Relaxed structures: Cmc21 Cs2Se3(010) on C2/c Ba2ZnO3(001)

2 cells of Cs2Se3(010) on 4 of Ba2ZnO3(001), with [101] along [010]; the film is strained by +2.4% and −1.2% in the plane and −0.5% along its normal. The learned potential PET-MAD placed the film on the substrate, for up to three pairs of terminations. DFT then relaxed up to 6 Å on each side of the interface, with the rest of the substrate held and the rest of the film rigid, and the same atoms of each slab alone.

The interface (48 Ba, 32 Cs, 72 O, 48 Se and 24 Zn atoms), relaxed in r2SCAN+rVV10:
224
Lattice="0 11.3282 0 -11.6056 0 0 0 0 53.76" pbc="T T F"
O -10.901 4.355 6.617
O -5.098 4.355 6.617
O -7.999 10.02 6.617
O -2.196 10.02 6.617
Ba -8.427 4.28 6.932
Ba -2.624 4.28 6.932
Ba -11.329 9.944 6.932
Ba -5.526 9.944 6.932
O -8.69 1.947 7.78
O -2.887 1.947 7.78
O -11.592 7.611 7.78
O -5.789 7.611 7.78
Zn -8.353 0.021 7.949
Zn -2.55 0.021 7.949
Zn -11.254 5.685 7.949
Zn -5.451 5.685 7.949
Ba -11.277 2.322 7.991
Ba -5.474 2.322 7.991
Ba -8.376 7.986 7.991
Ba -2.573 7.986 7.991
O -6.741 4.572 9.109
O -0.938 4.572 9.109
O -9.6 5.615 9.075
O -3.797 5.615 9.075
O -9.642 10.236 9.109
O -3.84 10.236 9.109
O -6.698 11.279 9.075
O -0.895 11.279 9.075
Zn -8.001 5.649 10.194
Zn -2.198 5.649 10.194
Zn -10.902 11.313 10.194
Zn -5.099 11.313 10.194
Ba -8.02 2.306 10.379
Ba -2.217 2.306 10.379
Ba -10.921 7.97 10.379
Ba -5.118 7.97 10.379
O -10.65 1.919 10.592
O -4.847 1.919 10.592
O -7.749 7.583 10.592
O -1.946 7.583 10.592
Ba -10.914 4.479 11.301
Ba -5.111 4.479 11.301
Ba -8.013 10.143 11.301
Ba -2.21 10.143 11.301
O -8.167 4.546 11.836
O -2.364 4.546 11.836
O -11.068 10.21 11.836
O -5.266 10.21 11.836
O -7.858 1.118 12.698
O -2.055 1.118 12.698
O -10.759 6.782 12.698
O -4.957 6.782 12.698
Ba -10.905 1.177 13.21
Ba -5.103 1.177 13.21
Ba -8.004 6.841 13.21
Ba -2.201 6.841 13.21
O -11.204 3.725 13.933
O -5.401 3.725 13.933
O -8.303 9.389 13.933
O -2.5 9.389 13.933
Ba -8.001 3.339 14.181
Ba -2.198 3.339 14.181
Ba -10.902 9.003 14.181
Ba -5.099 9.003 14.181
Zn -10.913 5.641 14.313
Zn -5.11 5.641 14.313
Zn -8.012 11.305 14.313
Zn -2.209 11.305 14.313
O -9.273 1.077 15.4
O -3.471 1.077 15.4
O -9.273 5.631 15.4
O -3.471 5.631 15.4
O -6.372 6.741 15.4
O -0.569 6.741 15.4
O -6.372 11.295 15.4
O -0.569 11.295 15.4
Zn -7.634 5.641 16.487
Zn -1.831 5.641 16.487
Zn -10.535 11.305 16.487
Zn -4.733 11.305 16.487
Ba -10.546 3.339 16.62
Ba -4.743 3.339 16.62
Ba -7.645 9.003 16.62
Ba -1.842 9.003 16.62
O -7.343 3.725 16.868
O -1.54 3.725 16.868
O -10.244 9.389 16.868
O -4.442 9.389 16.868
Ba -7.642 1.177 17.59
Ba -1.839 1.177 17.59
Ba -10.543 6.841 17.59
Ba -4.74 6.841 17.59
O -10.689 1.118 18.103
O -4.886 1.118 18.103
O -7.787 6.782 18.103
O -1.985 6.782 18.103
O -10.38 4.546 18.965
O -4.577 4.546 18.965
O -7.478 10.21 18.965
O -1.676 10.21 18.965
Ba -7.622 4.474 19.48
Ba -1.813 4.5 19.502
Ba -10.518 10.169 19.48
Ba -4.723 10.17 19.486
O -7.931 1.903 20.22
O -2.107 1.949 20.247
O -10.799 7.581 20.219
O -5.003 7.613 20.157
Ba -4.685 2.305 20.431
Ba -7.628 7.957 20.418
Ba -1.765 7.987 20.408
Ba -10.576 2.323 20.464
Zn -1.839 0.013 20.625
Zn -10.519 5.651 20.607
Zn -4.73 5.671 20.576
Zn -7.636 11.292 20.593
O -5.952 4.533 21.639
O -3.071 5.767 21.589
O -0.196 0.059 21.661
O -8.905 5.651 21.729
O -8.887 10.186 21.676
O -6.037 11.228 21.701
O -0.153 4.599 21.751
O -3.074 10.288 21.775
Zn -10.162 0.046 22.748
Ba -7.237 2.238 22.734
Ba -4.287 8.048 22.659
Zn -7.21 5.668 22.8
Zn -1.508 5.712 22.804
Ba -10.259 7.958 22.849
O -6.776 7.555 22.945
Zn -4.455 11.303 22.907
Ba -1.552 2.325 22.967
O -4.183 1.915 23.094
O -9.81 1.956 23.104
O -1.191 7.646 23.143
Ba -4.464 4.254 23.93
Ba -9.961 4.365 23.865
Ba -7.42 9.725 23.87
Ba -1.375 10.011 24.035
O -7.479 4.312 24.136
O -10.482 10.117 24.144
O -1.936 4.459 24.184
O -4.881 9.978 24.289
Se -8.781 7.026 25.995
Cs -10.127 1.02 26.101
Cs -5.458 0.598 26.327
Cs -0.911 6.071 26.297
Cs -5.208 7.505 26.258
Se -2.079 1.253 26.583
Se -4.918 3.901 27.248
Se -9.319 8.966 27.284
Se -0.045 9.395 27.3
Se -2.651 3.29 27.683
Se -8.738 3.475 28.367
Se -3.116 9.185 28.546
Se -11.011 3.936 28.885
Se -8.279 1.269 29.121
Se -5.41 9.663 29.055
Se -2.879 6.907 29.164
Cs -6.456 6.127 29.726
Cs -0.459 0.592 29.752
Cs -10.904 7.372 30.12
Cs -4.874 1.783 30.171
Cs -2.059 4.602 31.739
Cs -7.862 10.266 31.739
Cs -9.153 3.343 32.008
Cs -3.35 9.007 32.008
Se -2.478 1.138 32.795
Se -5.617 4.141 32.81
Se -8.281 6.803 32.795
Se -11.42 9.805 32.81
Se -0.183 0.777 33.326
Se -5.986 6.441 33.326
Se -5.99 0.779 34.187
Se -0.188 6.443 34.187
Se -8.288 1.143 34.712
Se -11.42 4.146 34.703
Se -2.486 6.807 34.712
Se -5.617 9.81 34.703
Cs -3.347 3.341 35.504
Cs -9.149 9.005 35.504
Cs -7.861 4.604 35.77
Cs -2.058 10.268 35.77
Cs -10.764 1.77 37.451
Cs -4.961 7.434 37.451
Cs -6.252 0.511 37.72
Cs -0.449 6.175 37.72
Se -2.716 1.309 38.523
Se -5.38 3.97 38.508
Se -8.519 6.973 38.523
Se -11.183 9.634 38.508
Se -3.084 3.609 39.038
Se -8.887 9.273 39.038
Se -8.892 3.611 39.899
Se -3.089 9.275 39.899
Se -8.518 1.314 40.415
Se -11.19 3.975 40.425
Se -2.716 6.978 40.415
Se -5.387 9.639 40.425
Cs -0.445 0.509 41.216
Cs -6.248 6.173 41.216
Cs -4.96 1.772 41.483
Cs -10.763 7.436 41.483
Cs -2.033 4.626 43.159
Cs -7.836 10.29 43.159
Cs -9.162 3.316 43.398
Cs -3.359 8.98 43.398
Se -2.507 1.147 44.267
Se -5.598 4.153 44.305
Se -8.31 6.811 44.267
Se -11.401 9.817 44.305
Se -0.201 0.795 44.783
Se -6.003 6.459 44.783
Se -5.985 0.776 45.678
Se -0.182 6.44 45.678
Se -8.298 1.129 46.135
Se -11.414 4.133 46.123
Se -2.495 6.793 46.135
Se -5.611 9.797 46.123
Cs -3.221 3.44 46.944
Cs -9.024 9.104 46.944
Cs -7.999 4.484 47.056
Cs -2.196 10.148 47.056

The strained slab of Cmc21 Cs2Se3(010) alone (32 Cs and 48 Se atoms), relaxed in r2SCAN+rVV10:
80
Lattice="0 11.3282 0 -11.6056 0 0 0 0 34.56" pbc="T T F"
Cs -10.89 1.678 6.891
Cs -5.087 7.343 6.89
Cs -6.137 0.6 6.991
Cs -0.335 6.26 6.991
Se -11.202 9.616 7.75
Se -2.721 1.294 7.758
Se -5.4 3.954 7.753
Se -8.524 6.955 7.755
Se -3.09 3.602 8.221
Se -8.892 9.263 8.217
Se -8.896 3.645 9.133
Se -3.093 9.31 9.132
Se -8.501 1.336 9.617
Se -2.699 7.002 9.617
Se -11.205 3.981 9.652
Se -5.402 9.647 9.65
Cs -0.456 0.484 10.478
Cs -6.261 6.152 10.478
Cs -4.924 1.803 10.722
Cs -10.727 7.467 10.72
Cs -2.06 4.609 12.405
Cs -7.863 10.273 12.405
Cs -9.153 3.35 12.674
Cs -3.351 9.014 12.674
Se -2.479 1.145 13.461
Se -5.618 4.148 13.476
Se -8.282 6.809 13.461
Se -11.421 9.812 13.476
Se -0.183 0.784 13.992
Se -5.986 6.448 13.992
Se -5.991 0.786 14.853
Se -0.188 6.45 14.853
Se -8.289 1.15 15.378
Se -11.421 4.153 15.369
Se -2.486 6.814 15.378
Se -5.618 9.817 15.369
Cs -3.347 3.348 16.169
Cs -9.15 9.012 16.169
Cs -7.862 4.611 16.436
Cs -2.059 10.275 16.436
Cs -10.764 1.776 18.117
Cs -4.961 7.441 18.117
Cs -6.252 0.518 18.386
Cs -0.449 6.182 18.386
Se -2.716 1.316 19.189
Se -5.38 3.977 19.174
Se -8.519 6.98 19.189
Se -11.183 9.641 19.174
Se -3.085 3.616 19.704
Se -8.888 9.28 19.704
Se -8.892 3.618 20.565
Se -3.09 9.282 20.565
Se -8.519 1.321 21.081
Se -11.19 3.982 21.091
Se -2.716 6.985 21.081
Se -5.388 9.646 21.091
Cs -0.446 0.516 21.882
Cs -6.249 6.18 21.882
Cs -4.96 1.779 22.149
Cs -10.763 7.443 22.149
Cs -2.034 4.633 23.825
Cs -7.836 10.297 23.825
Cs -9.163 3.323 24.064
Cs -3.36 8.987 24.064
Se -2.508 1.154 24.933
Se -8.311 6.818 24.933
Se -5.598 4.16 24.971
Se -11.401 9.824 24.971
Se -0.201 0.802 25.449
Se -6.004 6.466 25.449
Se -5.986 0.783 26.344
Se -0.183 6.447 26.344
Se -8.298 1.136 26.801
Se -11.414 4.14 26.789
Se -2.495 6.8 26.801
Se -5.612 9.804 26.789
Cs -3.222 3.447 27.61
Cs -9.024 9.111 27.61
Cs -8 4.491 27.722
Cs -2.197 10.155 27.722
